Relaxed structures: Fm-3m MgS(100) on Aea2 Si2CN4(100)

8 cells of MgS(100) on 3 of Si2CN4(100), with [010] along [01-3]; the film is strained by −1.0% and −4.9% in the plane and +2.0% along its normal. The learned potential PET-MAD placed the film on the substrate, for up to three pairs of terminations. DFT then relaxed up to 6 Å on each side of the interface, with the rest of the substrate held and the rest of the film rigid, and the same atoms of each slab alone.

The strained slab of Fm-3m MgS(100) alone (56 Mg and 56 S atoms), relaxed in r2SCAN+rVV10:
112
Lattice="7.2527 6.9684 0 -7.2527 6.9684 0 0 0 30.24" pbc="T T F"
S -1.539 3.966 7.121
S 2.087 3.965 7.121
S -5.165 7.45 7.121
S -1.539 7.45 7.121
S 2.088 7.449 7.121
S 5.714 7.45 7.121
S -1.539 10.934 7.121
S 2.088 10.934 7.121
Mg 0.274 2.224 7.322
Mg -3.352 5.708 7.322
Mg 0.274 5.708 7.322
Mg 3.901 5.707 7.322
Mg -3.352 9.192 7.322
Mg 0.274 9.192 7.322
Mg 3.901 9.192 7.322
Mg 0.274 12.676 7.322
Mg -1.538 3.966 9.788
Mg 2.088 3.966 9.788
Mg -5.165 7.45 9.788
Mg -1.538 7.45 9.788
Mg 2.088 7.45 9.788
Mg 5.714 7.45 9.788
Mg -1.538 10.934 9.788
Mg 2.088 10.934 9.788
S 0.275 2.224 9.857
S -3.352 5.708 9.857
S 0.275 5.708 9.857
S 3.901 5.708 9.857
S -3.352 9.192 9.857
S 0.275 9.193 9.857
S 3.901 9.192 9.857
S 0.275 12.677 9.857
Mg 0.276 2.225 12.479
S -1.538 3.967 12.479
S 2.089 3.967 12.479
Mg -3.351 5.709 12.479
Mg 0.275 5.709 12.479
Mg 3.902 5.709 12.479
S -5.164 7.452 12.479
S -1.538 7.452 12.479
S 2.089 7.451 12.479
S 5.715 7.452 12.479
Mg -3.351 9.194 12.479
Mg 0.276 9.194 12.479
Mg 3.902 9.194 12.479
S -1.538 10.936 12.479
S 2.089 10.936 12.479
Mg 0.276 12.678 12.479
S 0.276 2.225 15.121
Mg -1.538 3.967 15.121
Mg 2.089 3.967 15.121
S -3.351 5.709 15.121
S 0.275 5.709 15.121
S 3.902 5.709 15.121
Mg -5.164 7.452 15.121
Mg -1.538 7.452 15.121
Mg 2.089 7.451 15.121
Mg 5.715 7.452 15.121
S -3.351 9.194 15.121
S 0.276 9.194 15.121
S 3.902 9.194 15.121
Mg -1.538 10.936 15.121
Mg 2.089 10.936 15.121
S 0.276 12.678 15.121
Mg 0.276 2.225 17.763
S -1.538 3.967 17.763
S 2.089 3.967 17.763
Mg -3.351 5.709 17.763
Mg 0.275 5.709 17.763
Mg 3.902 5.709 17.763
S -5.164 7.452 17.763
S -1.538 7.452 17.763
S 2.089 7.451 17.763
S 5.715 7.452 17.763
Mg -3.351 9.194 17.763
Mg 0.276 9.194 17.763
Mg 3.902 9.194 17.763
S -1.538 10.936 17.763
S 2.089 10.936 17.763
Mg 0.276 12.678 17.763
S 0.275 2.223 20.37
S -3.352 5.707 20.37
S 0.275 5.707 20.37
S 3.901 5.707 20.37
S -3.352 9.191 20.37
S 0.275 9.191 20.37
S 3.901 9.191 20.37
S 0.275 12.675 20.37
Mg -1.539 3.966 20.462
Mg 2.087 3.966 20.462
Mg -5.166 7.45 20.462
Mg -1.539 7.45 20.462
Mg 2.087 7.45 20.462
Mg 5.713 7.45 20.462
Mg -1.539 10.934 20.462
Mg 2.087 10.934 20.462
Mg 0.274 2.223 22.91
Mg -3.353 5.707 22.91
Mg 0.274 5.707 22.91
Mg 3.9 5.707 22.91
Mg -3.353 9.191 22.91
Mg 0.274 9.191 22.91
Mg 3.9 9.191 22.91
Mg 0.274 12.675 22.91
S -1.538 3.963 23.111
S 2.088 3.963 23.111
S -5.164 7.448 23.111
S -1.538 7.448 23.111
S 2.088 7.448 23.111
S 5.715 7.448 23.111
S -1.538 10.932 23.111
S 2.088 10.932 23.111
